Relaxed structures: F-43m CdSe(110) on R-3m CuInO2(01-12)

3 cells of CdSe(110) on 4 of CuInO2(01-12), with [001] along [01-1-1]; the film is strained by +1.8% and −0.3% in the plane and −0.5% along its normal. The learned potential PET-MAD placed the film on the substrate, for up to three pairs of terminations. DFT then relaxed up to 6 Å on each side of the interface, with the rest of the substrate held and the rest of the film rigid, and the same atoms of each slab alone.

The interface (33 Cd, 36 Cu, 36 In, 72 O and 33 Se atoms), relaxed in r2SCAN+rVV10:
210
Lattice="0 6.0915 0 -13.1971 0 0 0 0 60.48" pbc="T T F"
O -9.898 0.641 7.188
O -6.599 0.641 7.188
O -3.299 0.641 7.188
O 0 0.641 7.188
In -11.548 1.771 7.788
In -8.248 1.771 7.788
In -4.949 1.771 7.788
In -1.65 1.771 7.788
Cu -9.897 5.005 7.784
Cu -6.598 5.005 7.784
Cu -3.299 5.005 7.784
Cu 0.001 5.005 7.784
O -9.897 3.211 8.211
O -6.598 3.211 8.211
O -3.299 3.211 8.211
O 0.001 3.211 8.211
O -11.548 1.597 9.936
O -8.248 1.597 9.936
O -4.949 1.597 9.936
O -1.65 1.597 9.936
In -9.898 2.924 10.399
In -6.599 2.924 10.399
In -3.3 2.924 10.399
In 0 2.924 10.399
Cu -11.545 5.954 10.499
Cu -8.246 5.954 10.499
Cu -4.947 5.954 10.499
Cu -1.647 5.954 10.499
O -11.548 4.205 10.994
O -8.248 4.205 10.994
O -4.949 4.205 10.994
O -1.65 4.205 10.994
O -9.898 2.47 12.546
O -6.599 2.47 12.546
O -3.299 2.47 12.546
O 0 2.47 12.546
Cu -9.898 0.731 13.119
Cu -6.599 0.731 13.119
Cu -3.299 0.731 13.119
Cu 0 0.731 13.119
In -11.547 3.776 13.119
In -8.248 3.776 13.119
In -4.949 3.776 13.119
In -1.65 3.776 13.119
O -9.898 5.083 13.692
O -6.599 5.083 13.692
O -3.299 5.083 13.692
O 0 5.083 13.692
O -11.547 3.364 15.26
O -8.248 3.364 15.26
O -4.949 3.364 15.26
O -1.65 3.364 15.26
Cu -11.547 1.624 15.833
Cu -8.248 1.624 15.833
Cu -4.949 1.624 15.833
Cu -1.65 1.624 15.833
In -9.898 4.67 15.833
In -6.599 4.67 15.833
In -3.299 4.67 15.833
In 0 4.67 15.833
O -11.547 5.976 16.406
O -8.248 5.976 16.406
O -4.949 5.976 16.406
O -1.65 5.976 16.406
O -9.898 4.257 17.974
O -6.599 4.257 17.974
O -3.299 4.257 17.974
O 0 4.257 17.974
Cu -9.898 2.518 18.547
Cu -6.599 2.518 18.547
Cu -3.299 2.518 18.547
Cu 0 2.518 18.547
In -11.547 5.563 18.547
In -8.248 5.563 18.547
In -4.949 5.563 18.547
In -1.65 5.563 18.547
O -9.898 0.778 19.12
O -6.599 0.778 19.12
O -3.299 0.778 19.12
O 0 0.778 19.12
O -11.547 5.151 20.688
O -8.248 5.151 20.688
O -4.949 5.151 20.688
O -1.65 5.151 20.688
In -9.898 0.365 21.261
In -6.599 0.365 21.261
In -3.299 0.365 21.261
In 0 0.365 21.261
Cu -11.547 3.411 21.261
Cu -8.248 3.411 21.261
Cu -4.949 3.411 21.261
Cu -1.65 3.411 21.261
O -11.547 1.672 21.834
O -8.248 1.672 21.834
O -4.949 1.672 21.834
O -1.65 1.672 21.834
O -9.898 6.044 23.402
O -6.599 6.044 23.402
O -3.299 6.044 23.402
O 0 6.044 23.402
In -11.547 1.259 23.975
In -8.248 1.259 23.975
In -4.949 1.259 23.975
In -1.65 1.259 23.975
Cu -9.898 4.304 23.975
Cu -6.599 4.304 23.975
Cu -3.299 4.304 23.975
Cu 0 4.304 23.975
O -9.898 2.565 24.547
O -6.599 2.565 24.547
O -3.299 2.565 24.547
O 0 2.565 24.547
O -11.568 0.827 26.11
O -8.248 0.846 26.079
O -4.929 0.827 26.111
O -1.65 0.844 26.137
In -9.915 2.156 26.641
In -6.581 2.156 26.64
In -3.3 2.176 26.708
In 0 2.176 26.708
Cu -8.248 5.213 26.66
Cu -11.558 5.2 26.771
Cu -4.939 5.2 26.771
Cu -1.65 5.216 26.812
O -8.248 3.463 27.161
O -11.538 3.449 27.329
O -4.959 3.449 27.33
O -1.65 3.456 27.37
O -9.824 1.614 28.694
O -6.673 1.614 28.694
O -13.149 1.609 28.799
O -3.348 1.609 28.799
Cu -13.146 5.859 29.082
Cu -9.794 5.894 29.124
Cu -6.703 5.894 29.123
Cu -3.352 5.859 29.083
In -8.248 2.997 29.256
In -11.478 2.891 29.497
In -5.019 2.892 29.498
In -1.65 2.906 29.523
O -9.814 4.23 29.937
O -6.683 4.23 29.937
O -13.133 4.207 29.976
O -3.364 4.207 29.976
Cd -8.248 5.746 31.398
Se -10.598 1.28 31.666
Se -5.899 1.28 31.666
Se -1.65 1.295 31.73
Cd -12.716 5.744 31.719
Cd -3.781 5.744 31.72
Se -8.252 4.333 33.661
Cd -10.44 2.801 33.787
Cd -6.065 2.801 33.786
Cd -1.654 2.778 33.888
Se -12.659 4.263 33.87
Se -3.846 4.262 33.87
Se -10.418 1.258 35.949
Se -6.088 1.258 35.949
Cd -8.253 5.804 35.887
Se -1.655 1.212 36.001
Cd -12.618 5.878 35.955
Cd -3.889 5.877 35.955
Cd -10.454 2.809 38.089
Cd -6.055 2.809 38.089
Cd -1.656 2.809 38.089
Se -12.653 4.304 38.089
Se -8.254 4.304 38.089
Se -3.855 4.304 38.089
Se -10.454 1.259 40.239
Se -6.055 1.259 40.239
Se -1.656 1.259 40.239
Cd -12.653 5.855 40.239
Cd -8.255 5.855 40.239
Cd -3.855 5.855 40.239
Cd -10.454 2.809 42.389
Cd -6.055 2.809 42.389
Cd -1.656 2.809 42.389
Se -12.653 4.304 42.389
Se -8.254 4.304 42.389
Se -3.855 4.304 42.389
Se -10.454 1.259 44.539
Se -6.055 1.259 44.539
Se -1.656 1.259 44.539
Cd -12.653 5.855 44.539
Cd -8.255 5.855 44.539
Cd -3.855 5.855 44.539
Cd -10.454 2.809 46.69
Cd -6.055 2.809 46.69
Cd -1.656 2.809 46.69
Se -12.653 4.304 46.69
Se -8.254 4.304 46.69
Se -3.855 4.304 46.69
Cd -12.648 5.893 48.787
Cd -8.249 5.893 48.787
Cd -3.849 5.893 48.787
Se -10.449 1.301 48.87
Se -6.05 1.301 48.87
Se -1.651 1.301 48.87
Se -12.649 4.322 50.939
Se -8.249 4.322 50.939
Se -3.85 4.322 50.939
Cd -10.448 2.83 51.09
Cd -6.049 2.83 51.09
Cd -1.65 2.83 51.09
Cd -12.648 0.242 52.591
Cd -8.248 0.242 52.591
Cd -3.849 0.242 52.591
Se -10.447 1.42 53.301
Se -6.048 1.42 53.301
Se -1.649 1.42 53.301

The strained slab of F-43m CdSe(110) alone (33 Cd and 33 Se atoms), relaxed in r2SCAN+rVV10:
66
Lattice="0 6.0915 0 -13.1971 0 0 0 0 35.84" pbc="T T F"
Se -10.45 1.388 7.01
Se -6.051 1.388 7.011
Se -1.652 1.389 7.011
Cd -12.651 0.214 7.721
Cd -8.252 0.214 7.721
Cd -3.852 0.214 7.721
Cd -10.451 2.804 9.219
Cd -6.052 2.804 9.219
Cd -1.653 2.804 9.219
Se -12.651 4.295 9.372
Se -8.252 4.297 9.373
Se -3.854 4.296 9.373
Se -10.452 1.274 11.436
Se -6.053 1.273 11.435
Se -1.654 1.273 11.436
Cd -12.65 5.867 11.522
Cd -8.252 5.867 11.522
Cd -3.852 5.867 11.522
Cd -10.457 2.78 13.618
Cd -6.058 2.78 13.618
Cd -1.659 2.78 13.618
Se -12.657 4.275 13.618
Se -8.258 4.275 13.618
Se -3.859 4.275 13.618
Se -10.457 1.23 15.768
Se -6.058 1.23 15.768
Se -1.659 1.23 15.768
Cd -12.657 5.825 15.768
Cd -8.258 5.825 15.768
Cd -3.859 5.825 15.768
Cd -10.457 2.78 17.919
Cd -6.058 2.78 17.919
Cd -1.659 2.78 17.919
Se -12.657 4.275 17.919
Se -8.258 4.275 17.919
Se -3.859 4.275 17.919
Se -10.457 1.23 20.069
Se -6.058 1.23 20.069
Se -1.659 1.23 20.069
Cd -12.657 5.825 20.069
Cd -8.258 5.825 20.069
Cd -3.859 5.825 20.069
Cd -10.457 2.78 22.219
Cd -6.058 2.78 22.219
Cd -1.659 2.78 22.219
Se -12.657 4.275 22.219
Se -8.258 4.275 22.219
Se -3.859 4.275 22.219
Cd -12.651 5.864 24.316
Cd -8.252 5.864 24.316
Cd -3.853 5.864 24.316
Se -10.452 1.272 24.399
Se -6.053 1.272 24.399
Se -1.654 1.272 24.399
Se -12.652 4.293 26.468
Se -8.253 4.293 26.468
Se -3.854 4.293 26.468
Cd -10.451 2.8 26.619
Cd -6.052 2.8 26.619
Cd -1.653 2.8 26.619
Cd -12.651 0.213 28.12
Cd -8.252 0.213 28.12
Cd -3.853 0.213 28.12
Se -10.45 1.391 28.83
Se -6.051 1.391 28.83
Se -1.652 1.391 28.83
